Relaxed crystal structures

Mg2Ti2Se5 (I4/mmm), relaxed in r2SCAN+rVV10:
{"group": "I4/mmm", "cell": {"a": 3.75, "c": 26.579}, "sites": [["Mg", "4e", 0, 0, 0.3], ["Ti", "4e", 0, 0, 0.0883], ["Se", "2a", 0, 0, 0], ["Se", "4e", 0, 0, 0.1965], ["Se", "4e", 0, 0, 0.4008]]}

Mg2Ti2Se5 (P21/m), relaxed in r2SCAN+rVV10:
{"group": "P2_1/m", "cell": {"a": 6.486, "b": 3.74, "c": 15.584, "beta": 90.47}, "sites": [["Mg", "2e", 0.0728, 0.25, 0.3955], ["Mg", "2e", 0.4107, 0.25, 0.6006], ["Ti", "2e", 0.7247, 0.25, 0.1866], ["Ti", "2e", 0.7248, 0.25, 0.8176], ["Se", "2e", 0.0843, 0.25, 0.1069], ["Se", "2e", 0.0913, 0.25, 0.7063], ["Se", "2e", 0.4103, 0.25, 0.9074], ["Se", "2e", 0.4119, 0.25, 0.2949], ["Se", "2e", 0.7503, 0.25, 0.5033]]}

Mg2Ti2Se5 (C2/m), relaxed in r2SCAN+rVV10:
{"group": "C2/m", "cell": {"a": 12.808, "b": 3.706, "c": 9.06, "beta": 118.63}, "sites": [["Ti", "4i", 0.2097, 0, 0.8293], ["Mg", "4i", 0.398, 0, 0.6001], ["Se", "4i", 0.209, 0, 0.2982], ["Se", "4i", 0.3994, 0, 0.1014], ["Se", "2c", 0, 0, 0.5]]}

Mg2Ti2Se5 (P21/m), relaxed in r2SCAN+rVV10:
{"group": "P2_1/m", "cell": {"a": 6.555, "b": 3.735, "c": 15.022, "beta": 88.98}, "sites": [["Ti", "2e", 0.2789, 0.25, 1.0021], ["Ti", "2e", 0.2426, 0.25, 0.1972], ["Se", "2e", 0.0835, 0.75, 0.0925], ["Se", "2e", 0.5845, 0.25, 0.1021], ["Se", "2e", 0.4174, 0.75, 0.288], ["Se", "2e", 0.9214, 0.25, 0.2868], ["Mg", "2e", 0.0785, 0.75, 0.3907], ["Mg", "2e", 0.5945, 0.25, 0.3963], ["Se", "2e", 0.2515, 0.25, 0.4989]]}

Mg2Ti2Se5 (P-3), relaxed in r2SCAN+rVV10:
{"group": "P-3", "cell": {"a": 6.534, "c": 15.097}, "sites": [["Ti", "2d", "1/3", "2/3", -0.004], ["Ti", "2d", "2/3", "1/3", 0.1867], ["Ti", "2c", 0, 0, 0.1901], ["Se", "6g", 0.3343, 0.0025, 0.0945], ["Se", "6g", 0.6772, 0.0107, 0.289], ["Mg", "6g", 0.3328, -0.0004, 0.3944], ["Se", "1b", 0, 0, 0.5], ["Se", "2d", "1/3", "2/3", 0.4974]]}

Mg2Ti2Se5 (P1), relaxed in r2SCAN+rVV10:
{"group": "P1", "cell": {"a": 6.48, "b": 6.479, "c": 30.592, "alpha": 92.08, "beta": 85.89, "gamma": 119.99}, "sites": [["Ti", "1a", 0, 0, 0], ["Ti", "1a", 0.3291, 0.6673, 1.0011], ["Ti", "1a", 0.6613, 0.3373, -0.0019], ["Se", "1a", 0.3124, 0.0021, 0.0483], ["Se", "1a", 0.9797, 0.3339, 0.048], ["Se", "1a", 0.6479, 0.6677, 0.0483], ["Ti", "1a", 0.2979, 0.6675, 0.0948], ["Se", "1a", 0.6222, 0.0106, 0.1394], ["Se", "1a", 0.953, 0.67, 0.1434], ["Se", "1a", 0.2854, 0.3407, 0.1437], ["Ti", "1a", 0.9195, 0.0022, 0.189], ["Ti", "1a", 0.2889, 0.6915, 0.1893], ["Ti", "1a", 0.6027, 0.3229, 0.1917], ["Se", "1a", 0.2531, 0.0048, 0.2396], ["Se", "1a", 0.9229, 0.3424, 0.2394], ["Se", "1a", 0.5856, 0.6696, 0.2394], ["Ti", "1a", 0.5681, 0.3374, 0.2925], ["Mg", "1a", 0.9025, 0.0064, 0.2947], ["Se", "1a", 0.5509, 0.0123, 0.3385], ["Se", "1a", 0.8785, 0.6636, 0.3389], ["Se", "1a", 0.2295, 0.3417, 0.3389], ["Mg", "1a", 0.2043, 0.0109, 0.3936], ["Mg", "1a", 0.8628, 0.3377, 0.3935], ["Mg", "1a", 0.5367, 0.6685, 0.3938], ["Se", "1a", 0.8511, 0.0064, 0.4435], ["Se", "1a", 0.1846, 0.6726, 0.4428], ["Se", "1a", 0.5173, 0.3386, 0.4452], ["Mg", "1a", 0.4997, 0.0063, 0.4988], ["Mg", "1a", 0.8332, 0.672, 0.4987], ["Mg", "1a", 0.1646, 0.3397, 0.4987], ["Se", "1a", 0.1484, 0.0056, 0.5486], ["Se", "1a", 0.8159, 0.3397, 0.5496], ["Se", "1a", 0.4824, 0.6732, 0.5485], ["Mg", "1a", 0.797, 0.003, 0.6038], ["Mg", "1a", 0.1336, 0.6762, 0.6038], ["Mg", "1a", 0.4605, 0.3396, 0.6037], ["Se", "1a", 0.4493, 0.0091, 0.6539], ["Se", "1a", 0.7799, 0.6703, 0.654], ["Se", "1a", 0.1111, 0.3398, 0.6538], ["Mg", "1a", 0.0982, 0.0066, 0.6985], ["Mg", "1a", 0.4318, 0.6734, 0.6985], ["Se", "1a", 0.744, 0.0071, 0.7604], ["Se", "1a", 0.0812, 0.6759, 0.7602], ["Se", "1a", 0.4069, 0.3385, 0.7602], ["Ti", "1a", 0.0425, -0.0132, 0.8096], ["Ti", "1a", 0.7282, 0.359, 0.8085], ["Ti", "1a", 0.4123, 0.6717, 0.8095], ["Se", "1a", 0.3815, 0.0083, 0.8561], ["Se", "1a", 0.7102, 0.6751, 0.8603], ["Se", "1a", 0.042, 0.3386, 0.8562], ["Ti", "1a", 0.6949, 0.3332, 0.9051], ["Se", "1a", 0.6811, 0.0024, 0.9519], ["Se", "1a", 0.0135, 0.6695, 0.9514], ["Se", "1a", 0.3437, 0.3331, 0.9512]]}

Mg2Ti2Se5 (C2/c), relaxed in r2SCAN+rVV10:
{"group": "C2/c", "cell": {"a": 12.651, "b": 6.645, "c": 9.638, "beta": 110.44}, "sites": [["Mg", "8f", 0.8121, -0.0129, 0.0923], ["Ti", "8f", 0.5927, 0.0059, 0.1957], ["Se", "8f", 0.8986, 0.3424, 0.0513], ["Se", "8f", 0.7029, 0.6744, 0.1629], ["Se", "4e", 0, 0.8155, 0.25]]}

Mg2Ti2Se5 (C2/m), relaxed in r2SCAN+rVV10:
{"group": "C2/m", "cell": {"a": 60.262, "b": 3.727, "c": 6.63, "beta": 91.95}, "sites": [["Mg", "2a", 0, 0, 0], ["Mg", "2d", 0, 0.5, 0.5], ["Mg", "4i", 0.0526, 0, 0.3466], ["Mg", "4i", 0.3929, 0, 0.139], ["Mg", "4i", 0.447, 0, 0.1438], ["Ti", "4i", 0.1074, 0, 0.3834], ["Ti", "4i", 0.1566, 0, 0.391], ["Ti", "4i", 0.2494, 0, 0.7904], ["Ti", "4i", 0.3004, 0, 0.7588], ["Se", "4i", 0.0268, 0, 0.6753], ["Se", "4i", 0.0798, 0, 0.03], ["Se", "4i", 0.1305, 0, 0.6988], ["Se", "4i", 0.1778, 0, 0.0687], ["Se", "4i", 0.2277, 0, 0.4042], ["Se", "4i", 0.2764, 0, 0.0902], ["Se", "4i", 0.3215, 0, 0.4385], ["Se", "4i", 0.3704, 0, 0.7841], ["Se", "4i", 0.4209, 0, 0.4766], ["Se", "4i", 0.4739, 0, 0.8247]]}
